Relaxed structures from a DFT study of interstitial H in amorphous In-Ga-Zn oxide (In:Ga:Zn = 1:1:2)

They can include metastable forms and reference structures, such as a clean host or a free molecule. Learned potentials proposed many of the starting structures, and made any amorphous part.

A periodic cell (Ga18HIn18O90Zn36, charge -1), relaxed in r2SCAN:
163
Lattice="12.6079 0 0 0 12.6079 0 0 0 12.6079" pbc="T T T"
O 9.852 0.106 0.108
Zn 7.805 3.636 0.121
Zn 5.356 11.92 0.099
O 3.323 12.001 0.065
O 10.985 9.641 0.208
O 5.09 9.821 0.197
O 8.183 9.321 0.38
O 1.514 10.028 0.435
O 11.572 6.846 0.548
In 9.742 7.868 0.724
O 7.225 11.971 0.73
O 2.503 3.262 0.834
Zn 11.7 0.395 0.891
O 7.648 5.531 0.888
Ga 6.117 6.495 0.949
In 2.57 1.085 0.986
Zn 2.863 6.801 1.193
Ga 8.451 0.621 1.337
Ga 12.488 9.872 1.256
Zn 3.434 10.248 1.317
Ga 10.758 3.803 1.391
O 12.525 4.467 1.523
Zn 6.705 10.05 1.456
O 8.085 2.381 1.557
O 4.534 1.526 1.718
O 4.511 5.818 1.678
O 11.32 2.088 1.775
In 4.536 3.656 1.818
Ga 0.007 6.289 1.969
O 12.112 11.467 2.074
O 6.234 7.858 2.189
O 3.301 8.451 2.317
O 9.829 4.774 2.581
O 12.542 8.607 2.58
In 1.038 3.182 2.712
O 4.575 11.216 2.673
O 1.425 1.134 2.769
Zn 7.968 5.042 2.756
O 1.711 6.34 2.766
O 9.518 8.061 2.784
O 9.365 0.148 2.866
Ga 4.875 0.372 3.153
O 6.208 3.952 3.246
Ga 4.7 7.64 3.257
O 7.245 10.322 3.322
Zn 7.359 2.332 3.408
Zn 1.691 8.302 3.441
O 3.011 3.601 3.538
O 6.581 0.633 3.725
In 10.546 1.674 3.716
O 11.869 6.436 3.804
Ga 11.046 8.213 3.801
In 7.644 8.349 3.799
Ga 12.147 11.259 3.9
Zn 8.089 11.919 4.018
O 12.043 3.302 4.155
Zn 10.73 4.827 4.223
Zn 2.603 5.374 4.204
O 7.59 6.238 4.304
Zn 5.503 10.613 4.348
O 8.928 2.79 4.448
Ga 1.754 0.419 4.498
O 3.623 0.653 4.501
O 1.313 11.216 4.542
O 4.297 6.35 4.616
O 5.394 8.689 4.628
O 11.13 9.906 4.631
O 11.814 0.287 4.65
In 5.947 4.989 5.069
Zn 3.568 2.463 5.192
O 1.419 8.292 5.301
H 10.558 7.595 5.376
O 8.339 8.627 5.749
O 1.602 1.868 5.795
O 1.36 4.997 5.757
In 0.167 6.738 5.807
O 8.956 11.794 5.776
O 5.709 11.574 5.994
In 12.6 3.203 6.134
O 10.213 4.919 6.071
In 8.864 6.567 6.074
Zn 9.803 9.97 6.073
Zn 1.771 10.061 6.138
Zn 10.692 0.014 6.239
O 4.581 3.812 6.175
In 4.53 7.94 6.407
O 10.768 1.956 6.531
In 8.843 3.156 6.494
O 7.322 4.937 6.702
Zn 7.313 12.505 6.721
O 3.652 9.783 6.793
Zn 3.064 4.893 6.93
O 7.313 1.809 6.998
Ga 4.197 11.929 6.977
O 4.173 1.219 7.225
O 2.219 11.965 7.255
Zn 5.599 2.48 7.494
O 3.225 6.73 7.5
Zn 7.51 9.324 7.546
O 11.825 6.881 7.615
O 6.294 7.831 7.551
O 11.178 11.489 7.738
In 2.215 1.469 7.903
O 9.518 9.444 7.994
O 12.164 3.754 8.086
O 1.17 9.547 8.123
Zn 10.666 5.135 8.209
O 9.067 6.539 8.223
O 2.477 3.653 8.3
O 7.641 11.21 8.251
O 9.396 3.464 8.547
In 7.005 6.093 8.505
In 10.953 1.876 8.637
Zn 0.505 7.87 8.709
In 0.446 11.488 8.711
O 0.357 1.016 8.831
Zn 10.343 7.898 8.785
Ga 9.515 11.24 8.786
O 4.61 11.441 8.775
In 3.162 9.903 8.866
Zn 0.928 4.547 9.154
O 9.537 0.437 9.271
O 5.173 5.67 9.334
O 5.719 2.906 9.457
Zn 7.783 3.197 9.533
In 3.309 6.518 9.625
Zn 3.796 3.246 9.746
O 1.234 6.377 9.738
Zn 6.35 11.349 9.664
O 2.769 1.626 10.13
O 2.28 11.359 10.138
Zn 3.807 0.018 10.235
O 11.748 8.259 10.157
O 11.106 5.392 10.252
O 3.689 8.471 10.286
O 6.491 9.45 10.272
O 7.492 5.058 10.384
O 9.526 10.429 10.562
Zn 0.782 1.626 10.728
O 11.262 2.064 10.754
O 12.42 11.146 10.758
O 5.631 0.104 10.952
O 3.491 4.771 11.001
Ga 5.615 5.058 11.042
Zn 8.135 8.921 10.976
Ga 11.237 9.803 10.988
Zn 9.499 1.086 11.081
O 0.707 3.707 11.073
Ga 11.412 3.824 11.144
Zn 9.236 5.617 11.059
Zn 6.058 1.947 11.22
O 7.984 2.282 11.253
Zn 12.429 6.711 11.344
O 9.273 7.471 11.323
Ga 5.204 8.7 11.341
O 5.573 6.898 11.843
Ga 1.475 11.403 11.791
Ga 2.023 4.499 12.138
O 10.025 4.122 12.35
O 0.828 0.523 12.402
O 5.698 3.682 12.353
O 1.56 6.227 12.557
Zn 9.102 10.952 12.571

A periodic cell (Ga18HIn18O90Zn36, charge -1), relaxed in HSE06:
163
Lattice="12.6079 0 0 0 12.6079 0 0 0 12.6079" pbc="T T T"
O 9.841 0.129 0.102
Zn 7.75 3.605 0.13
Zn 5.346 11.919 0.069
O 3.321 12.011 0.092
O 11.019 9.659 0.195
O 5.103 9.822 0.206
O 8.236 9.365 0.415
O 1.528 10.039 0.433
O 11.596 6.87 0.555
In 9.785 7.903 0.75
O 7.192 11.987 0.744
O 2.497 3.249 0.821
Zn 11.703 0.415 0.879
O 7.595 5.476 0.908
In 2.566 1.088 0.995
Ga 6.091 6.468 0.971
Zn 2.863 6.79 1.206
Ga 8.433 0.614 1.332
Ga 12.511 9.898 1.255
Zn 3.454 10.248 1.335
Ga 10.746 3.796 1.388
O 12.514 4.451 1.523
Zn 6.738 10.09 1.456
O 8.061 2.365 1.564
O 4.508 1.535 1.75
O 4.49 5.772 1.66
O 11.313 2.09 1.783
In 4.511 3.645 1.824
Ga 0.005 6.266 1.96
O 12.127 11.493 2.058
O 6.224 7.82 2.215
O 3.308 8.444 2.338
O 9.803 4.727 2.588
O 12.545 8.657 2.59
In 1.012 3.172 2.709
O 4.553 11.216 2.716
O 1.43 1.144 2.773
Zn 7.946 5.009 2.765
O 1.693 6.358 2.759
O 9.535 8.047 2.8
O 9.356 0.149 2.852
Ga 4.866 0.37 3.167
O 6.173 3.919 3.271
Ga 4.701 7.659 3.29
O 7.248 10.291 3.338
Zn 7.341 2.307 3.418
Zn 1.679 8.303 3.442
O 2.959 3.628 3.523
O 6.573 0.605 3.732
In 10.524 1.68 3.702
O 11.854 6.438 3.754
Ga 11.073 8.248 3.798
In 7.658 8.323 3.788
Ga 12.142 11.298 3.882
Zn 8.099 11.903 4.009
O 12.037 3.304 4.16
Zn 10.739 4.841 4.206
Zn 2.573 5.402 4.205
O 7.56 6.217 4.303
Zn 5.51 10.603 4.363
Ga 1.765 0.429 4.501
O 3.62 0.684 4.509
O 8.914 2.759 4.46
O 11.782 0.312 4.638
O 4.29 6.351 4.615
O 11.101 9.964 4.582
O 1.293 11.247 4.558
O 5.408 8.679 4.662
Zn 3.529 2.505 5.15
In 5.915 4.981 5.064
O 1.384 8.296 5.301
H 10.77 7.674 5.421
O 8.412 8.556 5.716
O 1.591 1.875 5.799
O 1.324 5.039 5.757
In 0.102 6.768 5.786
O 8.949 11.785 5.777
O 10.171 4.944 6.044
Zn 9.817 9.969 6.049
O 5.693 11.574 6.005
In 12.597 3.209 6.128
In 8.788 6.515 6.086
Zn 1.767 10.054 6.143
Zn 10.686 0.017 6.236
O 4.552 3.813 6.16
In 4.553 7.949 6.438
O 10.769 1.961 6.54
In 8.843 3.134 6.491
O 7.279 4.94 6.707
Zn 7.309 12.495 6.725
O 3.64 9.762 6.814
Zn 3.037 4.909 6.925
O 7.309 1.806 6.983
Ga 4.194 11.924 6.998
O 4.171 1.198 7.28
O 2.222 11.963 7.263
Zn 5.592 2.473 7.472
O 3.273 6.729 7.516
O 6.335 7.826 7.534
Zn 7.558 9.305 7.544
O 11.839 6.861 7.635
O 11.192 11.499 7.74
In 2.213 1.475 7.892
O 9.542 9.453 7.969
O 12.159 3.756 8.068
O 1.169 9.554 8.146
Zn 10.654 5.128 8.211
O 9.053 6.54 8.218
O 2.463 3.655 8.284
O 7.656 11.195 8.257
O 9.392 3.459 8.526
In 7.002 6.092 8.519
In 10.96 1.877 8.63
Zn 0.514 7.865 8.719
Zn 10.378 7.894 8.708
In 0.455 11.499 8.709
O 0.365 1.02 8.819
Ga 9.531 11.242 8.779
O 4.613 11.402 8.776
In 3.15 9.898 8.878
Zn 0.921 4.553 9.145
O 9.556 0.436 9.262
O 5.718 2.926 9.43
O 5.187 5.7 9.361
Zn 7.786 3.218 9.534
In 3.321 6.522 9.634
Zn 3.792 3.258 9.724
O 1.258 6.378 9.735
Zn 6.35 11.308 9.661
O 2.776 1.631 10.107
O 2.298 11.363 10.143
Zn 3.818 0.028 10.184
O 11.735 8.245 10.151
O 11.108 5.387 10.254
O 3.705 8.47 10.284
O 6.511 9.426 10.305
O 7.497 5.066 10.385
O 9.556 10.42 10.551
Zn 0.797 1.63 10.715
O 11.265 2.072 10.731
O 12.451 11.133 10.745
O 5.629 0.097 10.928
O 3.489 4.771 10.984
Zn 8.162 8.932 11.024
Ga 11.266 9.797 10.97
Zn 9.5 1.103 11.065
O 0.708 3.708 11.065
Ga 11.419 3.823 11.136
Ga 5.621 5.061 11.051
Zn 9.242 5.615 11.092
Zn 6.056 1.944 11.168
O 7.978 2.285 11.24
Zn 12.434 6.707 11.342
O 9.247 7.452 11.411
Ga 5.209 8.692 11.356
Ga 1.501 11.413 11.792
O 5.564 6.894 11.868
Ga 2.032 4.489 12.125
O 5.673 3.664 12.326
O 10.043 4.112 12.344
O 0.84 0.528 12.392
O 1.567 6.207 12.558
Zn 9.186 10.955 12.573

A periodic cell (Ga18HIn18O90Zn36, charge -1), relaxed in r2SCAN:
163
Lattice="12.6079 0 0 0 12.6079 0 0 0 12.6079" pbc="T T T"
O 9.858 0.091 0.098
Zn 7.834 3.64 0.094
O 1.653 6.179 0.055
O 5.129 9.837 0.137
O 3.287 11.965 0.088
O 10.949 9.641 0.174
O 11.614 6.872 0.268
O 8.146 9.279 0.311
Zn 5.351 11.979 0.254
O 1.465 9.99 0.412
In 9.745 7.822 0.603
O 2.507 3.226 0.813
O 7.266 11.94 0.761
Zn 11.685 0.382 0.915
O 7.69 5.537 0.892
In 2.543 1.063 0.99
Ga 6.155 6.493 0.963
Ga 12.445 9.831 1.249
Ga 8.481 0.619 1.34
Zn 3.014 6.751 1.255
Zn 3.448 10.206 1.254
Ga 10.722 3.796 1.417
Ga 0.276 6.269 1.422
O 8.089 2.377 1.54
O 12.498 4.456 1.451
Zn 6.712 10.008 1.469
O 4.582 5.724 1.628
O 4.557 1.459 1.66
O 11.31 2.088 1.776
In 4.562 3.602 1.787
O 12.111 11.431 2.079
O 6.226 7.878 2.183
O 3.329 8.436 2.255
O 12.489 8.511 2.528
O 9.844 4.77 2.639
O 9.537 8.036 2.611
O 4.677 11.175 2.619
In 1.033 3.22 2.696
O 1.395 1.163 2.755
Zn 7.973 4.987 2.76
O 1.598 6.336 2.764
O 9.41 0.135 2.856
Ga 4.898 0.343 3.134
O 6.209 3.896 3.229
Ga 4.713 7.755 3.308
Zn 1.611 8.264 3.349
O 7.352 10.269 3.338
Zn 7.352 2.29 3.394
O 3.015 3.625 3.492
O 6.611 0.572 3.696
In 10.562 1.679 3.728
In 7.736 8.277 3.752
Ga 10.915 8.267 3.81
Ga 12.178 11.258 3.907
Zn 8.158 11.898 4.015
O 12.042 3.325 4.133
Zn 10.807 4.905 4.249
Zn 2.57 5.39 4.199
O 7.533 6.203 4.288
O 3.638 0.684 4.437
O 11.591 6.667 4.372
Zn 5.624 10.641 4.355
Ga 1.77 0.453 4.463
O 8.899 2.699 4.451
O 1.353 11.259 4.522
O 4.29 6.377 4.551
O 11.805 0.271 4.662
O 5.554 8.708 4.654
O 11.244 9.88 4.686
In 5.882 4.979 5.013
O 2.454 8.619 5.043
Zn 3.546 2.483 5.153
O 9.232 8.254 5.271
H 2.099 7.942 5.66
O 1.616 1.843 5.787
O 1.381 4.895 5.752
O 8.947 11.739 5.807
In 0.255 6.75 6.015
O 5.741 11.606 6.006
In 0 3.177 6.117
O 10.139 4.804 6.086
In 8.79 6.402 6.09
Zn 9.822 9.945 6.141
O 4.554 3.803 6.156
Zn 1.976 10.283 6.153
Zn 10.697 12.586 6.257
In 4.571 8.013 6.384
O 10.777 1.914 6.528
In 8.83 3.086 6.486
O 7.234 4.869 6.677
Zn 7.326 12.51 6.737
Zn 3.049 4.893 6.913
O 3.833 9.867 6.975
O 7.303 1.794 7.066
Ga 4.284 11.934 7.085
O 4.181 1.221 7.238
O 2.261 11.974 7.284
O 3.261 6.757 7.443
O 6.445 7.828 7.368
Zn 5.581 2.513 7.472
O 11.564 6.873 7.666
O 11.122 11.339 7.709
In 2.222 1.469 7.906
O 9.252 9.446 7.986
O 12.159 3.744 8.071
Zn 7.244 9.406 8.06
O 1.214 9.578 8.05
Zn 10.608 5.1 8.178
O 8.952 6.484 8.228
O 2.474 3.666 8.311
O 7.563 11.346 8.384
O 9.374 3.433 8.546
In 6.929 6.045 8.461
Zn 0.401 7.919 8.54
In 10.966 1.915 8.639
Zn 10.178 7.92 8.722
In 0.409 11.47 8.694
O 0.345 0.99 8.8
Ga 9.462 11.258 8.785
O 4.606 11.527 8.916
In 3.161 9.944 8.955
Zn 0.911 4.544 9.142
O 9.603 0.439 9.262
O 5.13 5.752 9.349
O 5.687 2.919 9.45
Zn 7.749 3.148 9.5
In 3.235 6.548 9.575
Zn 3.782 3.248 9.741
O 1.144 6.427 9.678
Zn 6.333 11.53 9.822
O 11.667 8.387 9.994
O 6.486 9.431 10.136
O 2.724 1.651 10.162
O 11.017 5.328 10.204
O 2.227 11.378 10.167
O 3.681 8.46 10.314
Zn 3.748 0.044 10.375
O 7.431 5.013 10.365
O 9.469 10.453 10.551
Zn 0.745 1.612 10.724
O 12.369 11.196 10.744
O 11.278 2.07 10.768
Zn 8.12 8.928 10.948
O 3.473 4.805 10.976
Ga 5.585 5.09 11.043
Zn 9.163 5.591 10.963
Zn 12.201 6.758 11.017
Ga 11.191 9.856 10.96
O 5.579 0.176 11.105
Zn 9.513 1.081 11.075
O 0.689 3.749 11.061
O 7.984 2.263 11.234
Ga 11.397 3.827 11.185
O 9.27 7.457 11.204
Zn 6.036 2.012 11.258
Ga 5.229 8.69 11.312
Ga 1.405 11.392 11.807
O 5.616 6.912 11.851
Ga 2.048 4.453 12.114
O 5.692 3.698 12.346
O 0.8 0.518 12.413
O 10.001 4.133 12.37
Zn 9.058 10.945 12.583

A periodic cell (Ga18HIn18O90Zn36, charge -1), relaxed in HSE06:
163
Lattice="12.6079 0 0 0 12.6079 0 0 0 12.6079" pbc="T T T"
O 1.694 6.123 0.043
O 9.85 0.116 0.095
Zn 7.787 3.617 0.106
O 5.147 9.84 0.142
O 3.296 11.97 0.113
O 10.986 9.657 0.164
Zn 5.351 11.98 0.227
O 11.671 6.911 0.281
O 8.191 9.309 0.34
O 1.473 10.011 0.427
In 9.803 7.867 0.633
O 2.518 3.193 0.787
O 7.255 11.949 0.762
Zn 11.685 0.391 0.914
O 7.647 5.483 0.912
In 2.546 1.054 1.002
Ga 6.136 6.464 0.987
Ga 8.471 0.617 1.34
Zn 3.022 6.742 1.258
Ga 12.459 9.867 1.261
Zn 3.471 10.21 1.272
Ga 10.709 3.778 1.416
O 12.497 4.412 1.439
Ga 0.316 6.196 1.365
Zn 6.738 10.024 1.468
O 8.077 2.368 1.551
O 4.565 5.675 1.603
O 4.538 1.461 1.697
O 11.303 2.082 1.796
In 4.544 3.584 1.789
O 12.103 11.459 2.086
O 6.209 7.843 2.206
O 3.344 8.419 2.241
O 9.842 4.741 2.641
O 9.541 8.033 2.624
O 12.482 8.627 2.6
In 0.995 3.18 2.695
O 1.563 6.368 2.739
O 4.645 11.17 2.67
O 1.402 1.15 2.761
Zn 7.969 4.957 2.768
O 9.392 0.133 2.85
Ga 4.88 0.334 3.158
O 6.175 3.863 3.247
Ga 4.698 7.764 3.339
Zn 1.616 8.29 3.342
O 7.339 10.244 3.348
Zn 7.334 2.267 3.408
O 2.952 3.643 3.459
O 6.593 0.55 3.709
In 10.542 1.671 3.73
In 7.726 8.251 3.741
Ga 10.927 8.289 3.807
Ga 12.148 11.258 3.912
Zn 8.149 11.885 4.005
O 12.033 3.317 4.139
Zn 10.812 4.912 4.247
Zn 2.526 5.41 4.182
O 7.518 6.179 4.277
O 11.531 6.684 4.404
Zn 5.618 10.619 4.376
Ga 1.764 0.442 4.478
O 3.621 0.704 4.453
O 8.89 2.674 4.455
O 4.279 6.354 4.529
O 1.31 11.268 4.554
O 11.767 0.27 4.657
O 5.563 8.682 4.683
O 11.174 9.906 4.688
In 5.863 4.977 5.005
O 2.56 8.666 4.991
Zn 3.489 2.527 5.097
O 9.153 8.244 5.288
H 2.144 7.997 5.57
O 1.362 4.893 5.742
O 1.597 1.842 5.789
O 8.928 11.751 5.807
In 0.289 6.829 5.971
O 5.714 11.599 6.023
In 12.607 3.192 6.114
O 4.533 3.792 6.123
O 10.098 4.789 6.073
In 8.768 6.379 6.072
Zn 9.745 9.944 6.111
Zn 1.977 10.266 6.167
Zn 10.69 12.579 6.265
In 4.574 8.028 6.413
O 10.783 1.912 6.537
In 8.842 3.064 6.483
O 7.193 4.899 6.676
Zn 7.308 12.506 6.742
Zn 3.03 4.898 6.892
O 7.297 1.801 7.025
O 3.819 9.852 7.016
Ga 4.272 11.925 7.115
O 4.184 1.199 7.31
O 2.262 11.975 7.287
Zn 5.577 2.51 7.437
O 6.422 7.85 7.411
O 3.316 6.737 7.458
O 11.599 6.851 7.645
O 11.136 11.372 7.74
In 2.221 1.474 7.895
O 9.265 9.468 7.981
O 12.161 3.737 8.062
Zn 7.263 9.409 8.085
O 1.218 9.591 8.084
Zn 10.611 5.101 8.156
O 8.948 6.498 8.201
O 2.468 3.663 8.29
O 7.577 11.352 8.399
O 9.38 3.428 8.529
In 6.933 6.063 8.455
Zn 0.42 7.907 8.532
In 10.977 1.914 8.633
Zn 10.219 7.927 8.617
In 0.42 11.48 8.699
O 0.359 0.993 8.797
Ga 9.475 11.272 8.791
O 4.61 11.49 8.932
In 3.153 9.937 8.983
Zn 0.913 4.552 9.127
O 9.61 0.453 9.263
O 5.703 2.943 9.418
O 5.16 5.787 9.374
Zn 7.762 3.183 9.501
In 3.258 6.547 9.574
Zn 3.794 3.252 9.701
O 1.174 6.432 9.675
Zn 6.334 11.503 9.83
O 11.652 8.382 9.974
O 2.736 1.66 10.146
O 11.025 5.325 10.201
O 6.519 9.415 10.173
O 2.243 11.383 10.181
Zn 3.758 0.056 10.34
O 3.701 8.454 10.319
O 7.449 5.035 10.358
O 9.492 10.453 10.551
Zn 0.763 1.614 10.716
O 12.397 11.178 10.738
O 11.289 2.078 10.751
O 3.487 4.796 10.94
Ga 11.21 9.85 10.946
O 0.699 3.746 11.048
Ga 5.608 5.098 11.044
Zn 9.177 5.588 10.999
Zn 12.182 6.767 10.995
Zn 8.157 8.922 10.988
O 5.581 0.182 11.089
Zn 9.519 1.109 11.068
Zn 6.041 2.018 11.204
O 7.984 2.281 11.228
Ga 11.413 3.828 11.173
O 9.277 7.438 11.294
Ga 5.244 8.68 11.325
Ga 1.421 11.397 11.813
O 5.62 6.91 11.878
Ga 2.087 4.412 12.081
O 5.676 3.687 12.318
O 0.812 0.518 12.411
O 10.03 4.128 12.365
Zn 9.091 10.963 12.575

A periodic cell (Ga18HIn18O90Zn36, charge -1), relaxed in r2SCAN:
163
Lattice="12.6079 0 0 0 12.6079 0 0 0 12.6079" pbc="T T T"
Zn 5.339 11.92 0.046
O 9.847 0.163 0.109
Zn 7.783 3.653 0.136
O 10.981 9.704 0.126
O 3.308 11.892 0.105
O 11.696 6.944 0.243
O 5.219 9.843 0.188
O 1.456 10.015 0.348
O 8.225 9.355 0.367
In 2.674 1.206 0.592
In 9.841 7.898 0.667
O 7.213 12.011 0.745
O 2.54 3.348 0.802
Zn 11.717 0.462 0.888
O 7.719 5.445 1.023
Ga 6.222 6.444 1.024
Zn 3.052 6.823 1.208
Ga 12.465 9.93 1.213
Ga 8.449 0.665 1.331
O 12.541 4.44 1.318
Ga 0.359 6.229 1.303
Zn 3.469 10.245 1.292
Ga 10.748 3.871 1.403
Zn 6.756 10.087 1.485
O 4.562 1.521 1.615
O 8.093 2.427 1.597
O 4.598 5.799 1.721
O 11.304 2.148 1.784
In 4.562 3.657 1.767
O 12.019 11.503 2.039
O 6.263 7.865 2.209
O 3.336 8.449 2.297
O 1.518 1.173 2.567
In 1.033 3.176 2.574
O 12.472 8.701 2.573
O 9.974 4.904 2.653
O 1.564 6.365 2.708
O 9.603 8.057 2.673
O 4.58 11.178 2.721
O 9.342 0.219 2.884
Zn 8.072 4.87 2.875
Ga 4.838 0.361 3.059
O 6.139 3.871 3.291
Ga 4.732 7.687 3.301
Zn 1.595 8.29 3.33
Zn 7.272 2.262 3.425
O 2.968 3.722 3.427
O 7.289 10.264 3.385
O 6.527 0.564 3.718
In 10.496 1.799 3.712
In 7.74 8.265 3.723
Ga 10.998 8.379 3.832
Ga 12.12 11.343 3.856
Zn 8.071 11.928 3.973
O 12.077 3.435 4.068
Zn 10.975 5.12 4.245
Zn 2.537 5.464 4.164
Ga 1.82 0.479 4.275
O 7.523 6.18 4.289
O 8.827 2.878 4.402
Zn 5.512 10.63 4.401
O 1.326 11.306 4.374
O 3.659 0.762 4.451
O 11.745 0.359 4.605
O 4.285 6.343 4.608
O 11.725 6.868 4.558
O 5.42 8.701 4.682
O 11.178 10.007 4.737
Zn 3.519 2.613 4.928
In 5.872 4.946 5.074
O 1.911 8.265 5.198
O 9.159 8.286 5.281
O 1.587 1.931 5.623
O 1.422 5.013 5.784
O 8.842 11.823 5.777
Zn 1.842 10.174 5.932
In 8.787 6.397 6.039
Zn 9.583 10.028 6.027
In 12.559 3.285 6.055
O 10.197 4.857 6.06
In 0.573 6.949 6.062
O 5.59 11.574 6.083
Zn 10.61 0.042 6.166
O 4.535 3.665 6.194
In 4.414 7.963 6.393
O 10.732 1.988 6.468
In 8.784 3.129 6.474
O 7.244 4.914 6.71
Zn 7.186 12.518 6.73
H 12.097 9.912 6.826
O 7.201 1.819 6.941
O 3.529 9.771 6.908
Zn 3.08 4.779 6.986
Ga 4.147 11.642 7.224
O 2.17 11.967 7.163
O 6.387 7.862 7.347
O 0.343 9.784 7.271
O 3.188 6.636 7.478
In 2.179 1.45 7.612
Zn 5.498 2.385 7.585
O 11.939 7.017 7.671
O 11.058 11.695 7.791
O 9.327 9.544 7.926
O 4.18 0.949 7.961
O 12.164 3.769 8.021
Zn 7.276 9.391 8.03
Zn 10.648 5.14 8.137
O 9.078 6.579 8.15
O 7.526 11.329 8.348
O 2.48 3.484 8.35
O 9.363 3.455 8.499
In 7.007 6.153 8.479
Zn 10.389 8.021 8.451
In 10.946 1.884 8.59
In 0.434 11.568 8.616
O 0.449 1.108 8.792
Zn 0.678 8.149 8.77
Ga 9.418 11.372 8.787
O 4.542 11.051 8.975
Zn 0.93 4.522 9.11
In 2.896 9.678 9.132
O 9.425 0.568 9.271
O 5.192 5.89 9.354
O 5.685 3.016 9.496
Zn 7.779 3.199 9.529
In 3.247 6.594 9.636
O 1.162 6.332 9.75
Zn 6.278 11.357 9.802
Zn 3.737 3.119 9.859
O 11.668 8.413 9.947
Zn 3.8 0.14 10.002
O 2.21 11.55 10.05
O 11.009 5.325 10.151
O 6.588 9.34 10.172
O 7.489 5.066 10.323
O 9.485 10.506 10.526
O 3.732 8.376 10.603
O 12.412 11.191 10.64
Zn 0.802 1.636 10.705
O 11.271 2.079 10.705
O 5.578 0.17 10.93
O 2.883 1.7 10.897
O 3.522 4.812 10.915
Ga 11.21 9.892 10.906
O 0.702 3.738 11.039
Ga 5.618 5.093 10.991
Zn 9.197 5.596 11.029
Zn 12.168 6.764 10.952
Zn 8.225 8.923 10.995
Zn 9.494 1.152 11.09
Ga 11.417 3.83 11.142
Zn 6.025 2 11.243
O 7.96 2.326 11.277
O 9.317 7.439 11.334
Ga 5.344 8.639 11.395
Ga 1.466 11.43 11.745
O 5.759 6.861 11.911
Ga 2.087 4.484 12.035
O 5.69 3.734 12.345
O 10.04 4.156 12.347
O 0.772 0.513 12.369
O 1.745 6.209 12.603
Zn 9.124 10.999 12.574
